Relaxed structures: Ibam SiS2(110) on P4/mbm KAlF4(001)

4 cells of SiS2(110) on 5 of KAlF4(001), with [1-10] along [120]; the film is strained by +1.2% and +0.8% in the plane and −0.2% along its normal. The learned potential PET-MAD placed the film on the substrate, for up to three pairs of terminations. DFT then relaxed up to 6 Å on each side of the interface, with the rest of the substrate held and the rest of the film rigid, and the same atoms of each slab alone.

The interface (30 Al, 120 F, 30 K, 64 S and 32 Si atoms), relaxed in r2SCAN+rVV10:
276
Lattice="4.9816 9.9631 0 -9.9631 4.9816 0 0 0 50.4" pbc="T T F"
K -0.01 2.484 6.748
K -4.992 7.466 6.748
K -0.01 7.466 6.748
K -4.992 12.448 6.748
K -0.01 12.448 6.748
F -2.5 2.501 7.403
F -5.003 4.974 7.403
F -0.022 4.974 7.403
F -7.482 7.482 7.403
F -2.5 7.482 7.403
F 2.482 7.482 7.403
F -5.003 9.956 7.403
F -0.022 9.956 7.403
F 4.96 9.956 7.403
F -2.5 12.464 7.403
F -0.959 1.542 9.173
Al -2.501 2.493 9.175
F -4.047 3.437 9.175
F 0.935 3.436 9.175
F -6.522 4.021 9.195
F -1.54 4.021 9.195
Al -4.992 4.981 9.175
Al -0.01 4.981 9.175
F -8.446 5.946 9.172
F -3.464 5.946 9.172
F 1.517 5.945 9.172
F -5.94 6.524 9.173
F -0.959 6.524 9.173
Al -7.483 7.474 9.175
Al -2.501 7.474 9.175
Al 2.48 7.474 9.175
F -4.047 8.418 9.175
F 0.935 8.418 9.175
F -6.522 9.003 9.195
F -1.54 9.003 9.195
F 3.441 9.003 9.195
Al -4.992 9.963 9.175
Al -0.01 9.963 9.175
Al 4.971 9.963 9.175
F -3.464 10.927 9.172
F 1.517 10.927 9.172
F -5.94 11.505 9.173
F -0.959 11.505 9.173
Al -2.501 12.456 9.175
F -4.047 13.4 9.175
F -0.003 0.007 10.946
F -2.506 2.484 10.946
F -4.985 4.989 10.946
F -0.003 4.989 10.946
F -7.487 7.465 10.946
F -2.506 7.465 10.946
F 2.476 7.465 10.946
F -4.985 9.97 10.946
F -0.003 9.97 10.946
F -2.506 12.447 10.946
K -4.982 2.491 12.257
K 0 2.491 12.257
K -7.472 4.982 12.257
K -2.491 4.982 12.257
K 2.491 4.982 12.257
K -4.982 7.472 12.257
K 0 7.472 12.257
K -2.491 9.963 12.257
K 2.491 9.963 12.257
K -4.982 12.454 12.257
F 0 0 13.55
F -2.491 2.491 13.55
F -4.982 4.982 13.55
F 0 4.982 13.55
F -7.472 7.472 13.55
F -2.491 7.472 13.55
F 2.491 7.472 13.55
F -4.982 9.963 13.55
F 0 9.963 13.55
F -2.491 12.454 13.55
Al 0 0 15.319
F -0.945 1.546 15.319
Al -2.491 2.491 15.319
F -4.037 3.436 15.319
F 0.945 3.436 15.319
F -6.527 4.037 15.319
F -1.546 4.037 15.319
Al -4.982 4.982 15.319
Al 0 4.982 15.319
F -8.417 5.926 15.319
F -3.436 5.926 15.319
F 1.546 5.926 15.319
F -5.926 6.528 15.319
F -0.945 6.527 15.319
Al -7.472 7.472 15.319
Al -2.491 7.472 15.319
Al 2.491 7.472 15.319
F -4.037 8.417 15.319
F 0.945 8.417 15.319
F -6.527 9.018 15.319
F -1.546 9.018 15.319
F 3.436 9.018 15.319
Al -4.982 9.963 15.319
Al 0 9.963 15.319
F -3.436 10.908 15.319
F 1.546 10.908 15.319
F -5.926 11.509 15.319
F -0.945 11.509 15.319
Al -2.491 12.454 15.319
F -4.037 13.399 15.319
F 0 0 17.087
F -2.491 2.491 17.087
F -4.982 4.982 17.087
F 0 4.982 17.087
F -7.472 7.472 17.087
F -2.491 7.472 17.087
F 2.491 7.472 17.087
F -4.982 9.963 17.087
F 0 9.963 17.087
F -2.491 12.454 17.087
K -4.982 2.491 18.381
K 0 2.491 18.381
K -7.472 4.982 18.381
K -2.491 4.982 18.381
K 2.491 4.982 18.381
K -4.982 7.472 18.381
K 0 7.472 18.381
K -2.491 9.963 18.381
K 2.491 9.963 18.381
K -4.982 12.454 18.381
F -0.096 0.088 19.704
F -2.359 2.391 19.677
F -5.093 5.092 19.675
F -0.061 5.081 19.699
F -7.369 7.375 19.712
F -2.383 7.378 19.683
F 2.589 7.372 19.719
F -0.08 10.024 19.671
F -5.107 10.054 19.699
F -2.426 12.364 19.673
F -4.045 3.416 21.19
F -4.052 8.398 21.239
F 0.935 3.413 21.273
F 0.934 8.396 21.279
F -4.055 13.378 21.273
Al -2.513 2.47 21.436
F -6.554 3.995 21.429
F -1.563 4.011 21.434
Al -5.004 4.941 21.432
F -3.463 5.895 21.423
Al -2.519 7.444 21.444
F -1.565 8.984 21.446
Al -0.014 9.933 21.433
F -3.467 10.869 21.43
F 1.527 10.885 21.416
Al -2.525 12.418 21.438
Al -0.01 4.949 21.462
F -8.445 5.892 21.46
F 1.526 5.9 21.491
Al -7.5 7.438 21.478
Al 2.467 7.449 21.486
F -6.557 8.979 21.482
F 3.409 8.991 21.471
Al -5.013 9.925 21.46
Al 4.957 9.93 21.467
F -0.997 1.491 21.637
F -5.981 6.458 21.643
F -0.998 6.465 21.623
F -0.997 11.452 21.559
F -5.978 11.451 21.651
F -2.659 2.566 23.193
F -4.904 4.777 23.179
F 0.05 4.814 23.224
F -7.633 7.501 23.245
F -2.656 7.514 23.203
F -4.92 9.794 23.218
F 0.058 9.852 23.188
F -2.63 12.467 23.201
F -4.928 14.787 23.23
F 2.349 7.54 23.254
K -7.43 4.964 23.841
K -2.424 5.04 23.837
K -2.458 9.978 23.827
K -7.426 9.997 23.91
K 2.557 10.064 23.878
S 0.033 2.953 25.939
S 0.037 9.119 26.004
S -4.909 11.778 25.973
S -4.94 5.646 26.05
S -3.328 2.616 27.131
S -8.24 5.073 27.245
S -3.281 8.82 27.177
S 1.739 6.259 27.257
Si -1.353 3.345 27.515
Si -3.844 4.646 27.577
Si -8.845 7.1 27.575
Si 1.142 8.282 27.611
Si -1.314 9.555 27.593
Si -3.802 10.862 27.555
Si -6.279 12.081 27.578
Si -6.308 5.909 27.654
S -1.86 5.401 27.852
S 3.088 9.127 27.908
S -1.824 11.615 27.884
S -6.912 7.93 27.99
S -0.298 2.443 29.141
S -5.196 4.952 29.209
S -0.238 8.648 29.205
S -5.162 11.197 29.169
S -3.65 1.938 30.824
S -8.629 4.434 30.827
S 1.331 5.672 30.825
S -3.647 8.17 30.826
S -2.035 5.178 31.963
S -7.017 7.668 31.963
S 2.947 8.914 31.963
S -2.035 11.405 31.963
Si -0.09 5.949 32.394
Si -2.58 7.196 32.4
Si -5.072 8.44 32.394
Si -7.561 9.687 32.4
Si 2.402 10.932 32.4
Si -0.09 12.176 32.394
Si -2.58 13.423 32.4
Si -5.072 14.666 32.394
S -0.636 1.74 32.833
S -5.617 4.231 32.833
S -0.636 7.967 32.833
S -5.617 10.458 32.833
S 0.98 4.982 33.969
S -4.002 7.473 33.969
S 0.98 11.209 33.969
S -4.002 13.7 33.969
S -2.37 4.495 35.626
S -7.351 6.986 35.626
S 2.612 8.232 35.626
S -2.37 10.722 35.626
S -0.756 1.509 36.764
S -5.738 3.999 36.764
S -0.756 7.736 36.764
S -5.738 10.226 36.764
Si -1.301 3.527 37.2
Si -3.793 4.77 37.194
Si -6.282 6.018 37.2
Si -8.774 7.261 37.194
Si 1.189 8.507 37.194
Si -1.301 9.754 37.2
Si -3.793 10.997 37.194
Si -6.282 12.245 37.2
S 0.643 4.298 37.633
S -4.338 6.789 37.633
S 0.643 10.525 37.633
S -4.338 13.016 37.633
S -2.723 3.803 38.769
S -7.704 6.294 38.769
S 2.259 7.54 38.769
S -2.723 10.03 38.769
S -1.145 0.712 40.442
S -6.126 3.203 40.442
S -1.145 6.939 40.442
S -6.126 9.43 40.442
S 0.485 3.975 41.669
S -4.497 6.465 41.669
S 0.485 10.202 41.669
S -4.497 12.692 41.669
Si -0.054 6.013 42.026
Si -2.543 7.257 42.024
Si -5.035 8.504 42.026
Si -7.524 9.748 42.024
Si 2.439 10.993 42.024
Si -0.053 12.24 42.026
Si -2.543 13.484 42.024
Si -5.035 14.731 42.026
S -3.086 3.06 42.41
S -8.067 5.551 42.41
S 1.896 6.796 42.41
S -3.086 9.287 42.41
S -1.45 6.336 43.61
S -6.431 8.826 43.61
S 3.532 10.072 43.61
S -1.45 12.563 43.61

The strained slab of Ibam SiS2(110) alone (64 S and 32 Si atoms), relaxed in r2SCAN+rVV10:
96
Lattice="4.9816 9.9631 0 -9.9631 4.9816 0 0 0 30.72" pbc="T T F"
S 0.064 3.141 6.546
S -4.918 5.631 6.546
S 0.062 9.366 6.547
S -4.919 11.855 6.548
S -3.279 2.682 7.744
S -8.261 5.173 7.746
S 1.702 6.418 7.747
S -3.28 8.909 7.746
Si -1.33 3.466 8.129
Si -3.823 4.71 8.131
Si -6.312 5.958 8.13
Si -8.804 7.202 8.13
Si 1.158 8.447 8.132
Si -1.331 9.693 8.131
Si -3.823 10.938 8.132
Si -6.311 12.184 8.131
S -1.871 5.503 8.485
S -6.851 7.995 8.485
S 3.111 9.24 8.486
S -1.871 11.731 8.487
S -0.24 2.535 9.711
S -5.221 5.026 9.712
S -0.24 8.763 9.713
S -5.221 11.254 9.714
S -3.66 1.957 11.393
S -8.642 4.447 11.393
S 1.321 5.694 11.395
S -3.66 8.183 11.392
S -2.048 5.191 12.528
S -7.03 7.682 12.528
S 2.933 8.927 12.528
S -2.048 11.418 12.528
Si -0.103 5.962 12.959
Si -2.593 7.21 12.965
Si -5.085 8.453 12.959
Si -7.574 9.7 12.965
Si 2.389 10.946 12.965
Si -0.103 12.189 12.959
Si -2.593 13.436 12.965
Si -5.085 14.68 12.959
S -0.649 1.753 13.398
S -5.63 4.244 13.398
S -0.649 7.98 13.398
S -5.63 10.471 13.398
S 0.967 4.995 14.534
S -4.015 7.486 14.534
S 0.967 11.222 14.534
S -4.015 13.713 14.534
S -2.383 4.509 16.191
S -7.365 7 16.191
S 2.599 8.245 16.191
S -2.383 10.736 16.191
S -0.769 1.522 17.328
S -5.751 4.013 17.328
S -0.769 7.749 17.328
S -5.751 10.24 17.328
Si -1.314 3.54 17.765
Si -3.806 4.784 17.759
Si -6.295 6.031 17.765
Si -8.787 7.275 17.759
Si 1.176 8.52 17.759
Si -1.314 9.767 17.765
Si -3.806 11.011 17.759
Si -6.295 12.258 17.765
S 0.63 4.311 18.198
S -4.351 6.802 18.198
S 0.63 10.538 18.198
S -4.351 13.029 18.198
S -2.736 3.817 19.334
S -7.717 6.308 19.334
S 2.246 7.553 19.334
S -2.736 10.044 19.334
S -1.158 0.726 21.007
S -6.139 3.216 21.007
S -1.158 6.952 21.007
S -6.139 9.443 21.007
S 0.472 3.988 22.234
S -4.51 6.479 22.234
S 0.472 10.215 22.234
S -4.51 12.706 22.234
Si -0.067 6.027 22.591
Si -2.556 7.271 22.589
Si -5.048 8.517 22.591
Si -7.537 9.761 22.589
Si 2.426 11.007 22.589
Si -0.067 12.254 22.591
Si -2.556 13.498 22.589
Si -5.048 14.744 22.591
S -3.099 3.074 22.975
S -8.08 5.564 22.975
S 1.883 6.81 22.975
S -3.099 9.301 22.975
S -1.463 6.349 24.174
S -6.444 8.84 24.174
S 3.519 10.085 24.174
S -1.463 12.576 24.174
